Relaxed structures: P-6m2 ZrTe(10-11) on Fm-3m CoSi2(110)

2 cells of ZrTe(10-11) on 2 of CoSi2(110), with [1-210] along [1-10]; the film is strained by +4.6% and −0.9% in the plane and −0.3% along its normal. The learned potential PET-MAD placed the film on the substrate, for up to three pairs of terminations. DFT then relaxed up to 6 Å on each side of the interface, with the rest of the substrate held and the rest of the film rigid, and the same atoms of each slab alone.

The interface (14 Co, 28 Si, 10 Te and 10 Zr atoms), relaxed in r2SCAN+rVV10:
62
Lattice="3.7533 0 0 0 10.6159 0 0 0 38.4" pbc="T T F"
Co 3.749 0.003 7.29
Co 3.749 5.311 7.29
Si 1.874 1.279 7.359
Si 1.873 4.032 7.354
Si 1.874 6.587 7.359
Si 1.873 9.34 7.354
Si 0 1.322 9.133
Si 0 3.993 9.133
Si 0 6.63 9.133
Si 0 9.3 9.133
Co 1.876 2.656 9.159
Co 1.876 7.964 9.159
Co 3.751 0.001 11
Si 1.876 1.327 11.033
Si 1.876 3.986 11.035
Co 3.751 5.309 11
Si 1.876 6.635 11.033
Si 1.876 9.294 11.035
Si 0 1.327 12.884
Co 1.877 2.654 12.884
Si 0 3.981 12.884
Si 0 6.635 12.884
Co 1.877 7.962 12.884
Si 0 9.289 12.884
Si 1.89 1.311 14.743
Si 1.866 3.991 14.75
Si 1.864 6.619 14.743
Si 1.887 9.3 14.75
Co 3.742 5.302 14.774
Co 0.012 10.61 14.774
Si 0.024 1.299 16.638
Co 1.866 2.65 16.6
Si 3.73 6.606 16.638
Co 1.888 7.958 16.599
Si 3.719 3.993 16.657
Si 0.035 9.301 16.656
Si 2.015 1.323 18.401
Si 1.739 6.631 18.401
Si 1.687 3.891 18.523
Si 2.066 9.199 18.522
Co 3.578 5.295 18.651
Co 0.175 10.603 18.651
Zr 3.102 2.764 20.577
Zr 0.656 8.071 20.578
Te 0.894 0.383 21.121
Te 2.861 5.692 21.121
Zr 0.974 4.913 23.163
Zr 2.782 10.221 23.164
Te 2.832 2.624 23.52
Te 0.924 7.932 23.521
Zr 0.94 1.854 25.641
Zr 2.816 7.162 25.641
Te 0.941 4.875 26.049
Te 2.818 10.183 26.049
Zr 2.817 4.128 28.22
Zr 0.94 9.436 28.22
Te 0.94 1.813 28.523
Te 2.817 7.12 28.523
Zr 2.816 0.75 30.434
Zr 0.939 6.058 30.434
Te 2.815 3.957 31.175
Te 0.939 9.264 31.175

The strained slab of P-6m2 ZrTe(10-11) alone (10 Te and 10 Zr atoms), relaxed in r2SCAN+rVV10:
20
Lattice="3.7533 0 0 0 10.6159 0 0 0 24" pbc="T T F"
Te 0.941 0.614 6.769
Te 2.817 5.922 6.769
Zr 2.817 2.971 6.956
Zr 0.941 8.279 6.956
Zr 0.941 4.815 8.976
Zr 2.818 10.123 8.976
Te 2.817 2.48 9.65
Te 0.941 7.788 9.65
Zr 0.941 1.714 11.662
Zr 2.817 7.022 11.662
Te 0.942 4.735 12.07
Te 2.819 10.043 12.07
Zr 2.818 3.988 14.241
Zr 0.941 9.296 14.241
Te 0.942 1.672 14.544
Te 2.818 6.98 14.544
Zr 2.817 0.61 16.455
Zr 0.94 5.918 16.455
Te 2.817 3.816 17.196
Te 0.94 9.124 17.196
